Relaxed structures from a DFT study of the 180° domain wall on (11-20) in wurtzite Al0.875Sc0.125N

They can include metastable forms and reference structures, such as a clean host or a free molecule. Learned potentials proposed many of the starting structures, and made any amorphous part.

The alloy with the wall at one place (105 Al, 120 N and 15 Sc atoms), relaxed in r2SCAN+rVV10:
240
Lattice="9.9954 0 0 0 10.9459 0 -0.0152 2.8054 23.7711" pbc="T T T"
N 0.375 10.205 0.707
N 2.782 3.036 0.767
Sc 4.899 3.036 0.797
N 7.72 2.99 0.842
Al 9.705 3.056 0.815
N 0.264 4.822 0.814
N 2.897 8.512 0.808
Al 4.788 8.516 0.844
Al 9.746 8.473 0.784
Al 2.28 10.268 0.797
N 5.303 10.312 0.844
Al 2.208 4.825 0.877
Al 7.276 4.834 0.876
N 5.377 5 0.886
Al 7.222 10.318 0.882
N 7.838 8.572 0.982
N 0.398 7.494 2.236
Al 2.272 7.562 2.304
N 2.779 0.315 2.357
N 7.74 0.293 2.428
Sc 9.812 0.317 2.366
Al 7.222 2.091 2.449
Al 2.251 2.153 2.352
N 0.362 2.29 2.384
N 2.828 5.739 2.422
Al 9.745 5.738 2.374
Al 4.729 5.788 2.411
N 7.848 5.778 2.414
N 5.318 7.587 2.383
Al 7.209 7.583 2.432
Al 4.713 11.21 2.408
N 5.341 2.019 2.517
N 2.816 8.553 3.836
N 5.339 4.807 3.912
Al 4.732 8.493 3.921
N 2.821 2.997 3.955
Al 4.726 3.012 3.971
N 7.843 3.038 3.969
Al 9.747 3.071 3.986
Al 2.234 4.802 3.975
Al 7.24 4.841 3.962
N 0.326 4.883 3.992
N 7.697 8.504 4.006
Sc 9.777 8.467 3.971
N 5.27 10.308 3.996
Al 7.182 10.326 3.997
Al 2.288 10.364 3.98
N 0.418 10.394 4.106
N 5.261 7.473 5.432
Al 2.238 2.117 5.548
N 5.325 2.126 5.506
Al 7.232 2.126 5.521
Al 4.758 5.651 5.488
N 7.808 5.749 5.535
Al 7.199 7.551 5.541
Al 4.735 11.29 5.537
N 7.831 11.261 5.531
N 0.335 2.144 5.554
N 2.869 5.561 5.566
Al 9.709 5.724 5.588
Sc 2.328 7.546 5.587
N 2.834 11.251 5.576
Al 9.738 11.281 5.593
N 0.263 7.504 5.707
N 5.382 4.757 7.006
N 2.818 2.998 7.148
Al 4.738 2.994 7.064
N 7.842 3.015 7.071
Al 9.728 3.016 7.125
Al 2.202 4.794 7.149
Al 7.26 4.82 7.094
N 7.737 8.531 7.113
Sc 4.84 8.576 7.143
Al 7.262 10.396 7.12
N 5.386 10.522 7.108
N 0.293 4.821 7.155
Al 9.693 8.519 7.177
N 0.289 10.346 7.161
Al 2.208 10.379 7.166
N 2.776 8.599 7.288
N 5.369 2.098 8.58
Al 7.256 2.131 8.631
N 0.303 2.109 8.695
Al 2.194 2.118 8.712
N 2.688 5.778 8.713
Sc 4.786 5.775 8.706
N 7.788 5.793 8.666
Al 9.718 5.781 8.706
N 0.265 7.609 8.747
Al 7.277 7.619 8.724
Al 9.723 11.246 8.733
N 2.824 11.279 8.728
Al 4.741 11.281 8.693
N 7.827 11.253 8.719
Al 2.173 7.619 8.77
N 5.412 7.684 8.853
N 7.856 3.136 10.11
Al 9.756 3.07 10.241
N 2.628 3.05 10.312
Sc 4.727 3.02 10.287
N 0.266 4.899 10.305
Al 2.158 4.89 10.308
Al 7.283 4.917 10.287
N 2.805 8.517 10.327
N 7.839 8.507 10.268
Al 9.728 8.521 10.312
Al 4.714 8.553 10.332
N 0.341 10.33 10.277
Al 2.238 10.338 10.274
N 5.3 10.347 10.269
Al 7.218 10.297 10.256
N 5.406 4.932 10.445
Sc 7.401 2.106 11.834
Al 7.215 7.623 11.824
N 7.876 11.084 11.822
N 2.786 11.254 11.847
N 5.361 1.96 11.869
N 0.184 2.123 11.89
Al 2.145 2.117 11.904
N 2.804 5.798 11.867
N 7.835 5.815 11.883
Al 9.723 5.804 11.889
Al 4.717 5.87 11.907
N 0.333 7.604 11.872
Al 2.226 7.612 11.894
N 5.312 7.662 11.882
Al 4.703 11.191 11.865
Al 9.738 11.189 11.854
N 7.82 8.566 13.303
N 2.741 3.05 13.437
Al 2.229 4.844 13.411
N 0.299 4.871 13.429
Al 7.228 4.917 13.441
N 5.318 5.038 13.436
N 2.827 8.532 13.439
Al 9.724 8.53 13.399
Al 4.749 8.554 13.432
N 0.297 10.306 13.409
Al 2.211 10.318 13.383
N 5.318 10.326 13.419
Al 7.241 10.313 13.385
Sc 4.871 3.061 13.486
Al 9.705 3.1 13.481
N 7.753 3.139 13.574
N 2.266 11.357 14.931
N 9.856 7.593 15.044
Al 0.375 11.297 15.03
Al 2.871 2.137 15.101
N 9.802 2.135 15.111
N 7.295 5.66 15.148
Al 0.413 5.807 15.086
N 2.35 5.76 15.061
Al 5.395 5.796 15.121
Al 2.927 7.535 15.056
N 4.913 7.601 15.066
Sc 7.754 7.611 15.099
Al 5.419 11.236 15.077
N 7.364 11.256 15.068
Al 7.889 2.128 15.159
N 4.795 2.038 15.267
N 4.819 10.258 16.533
Al 0.408 3.068 16.644
N 2.294 3.071 16.64
Al 2.896 4.868 16.637
N 4.795 4.866 16.631
N 9.822 4.878 16.644
N 2.268 8.334 16.591
Al 0.4 8.468 16.613
Al 5.396 8.508 16.647
Sc 2.768 10.324 16.608
N 9.917 10.34 16.632
N 7.309 3.044 16.704
Al 5.403 3.084 16.695
Al 7.919 4.843 16.677
Al 7.97 10.375 16.654
N 7.288 8.63 16.825
N 4.761 7.525 18.109
N 9.832 2.189 18.229
N 2.306 5.744 18.234
Al 0.406 5.778 18.228
Al 5.398 5.766 18.193
N 7.316 5.806 18.225
Al 2.873 7.551 18.17
N 9.827 7.596 18.212
Al 0.4 11.319 18.245
Sc 5.376 11.328 18.201
N 7.472 11.304 18.205
Al 2.88 2.231 18.25
Al 7.937 2.18 18.261
N 4.763 2.337 18.277
Al 7.934 7.62 18.269
N 2.305 11.396 18.323
N 2.313 8.601 19.652
Al 0.413 3.083 19.8
N 2.305 3.076 19.824
Al 5.401 3.128 19.834
N 7.311 3.108 19.801
Al 2.906 4.858 19.804
N 4.821 4.934 19.796
Al 7.903 4.897 19.791
N 9.798 4.888 19.796
Al 0.4 8.55 19.759
Sc 5.373 8.496 19.828
Al 2.841 10.416 19.824
Al 7.973 10.383 19.775
N 9.869 10.379 19.809
N 7.474 8.539 19.859
N 4.714 10.416 19.899
N 7.266 11.389 21.195
Al 5.389 11.342 21.349
Al 7.91 13.141 21.35
N 2.25 5.631 21.382
Al 0.383 5.741 21.396
Al 5.436 5.763 21.381
N 7.35 5.779 21.376
Sc 2.76 7.61 21.436
Al 7.992 7.576 21.405
N 9.937 7.609 21.395
Al 0.412 11.299 21.397
N 2.317 11.296 21.426
Al 2.903 13.111 21.38
N 4.799 13.115 21.373
N 9.813 13.113 21.355
N 4.827 7.525 21.552
N 4.818 4.773 22.82
Al 5.397 3.037 22.922
N 7.322 3.044 22.947
Al 0.42 3.072 22.902
N 2.34 3.06 22.933
Al 2.907 4.821 22.922
Al 7.873 4.841 22.944
N 7.361 8.393 22.942
N 4.966 10.391 22.945
Sc 7.697 10.392 22.939
N 9.796 10.38 22.905
N 9.784 4.857 22.969
Al 5.434 8.55 22.974
Al 0.372 8.618 22.978
Al 2.948 10.398 22.958
N 2.288 8.685 23.105
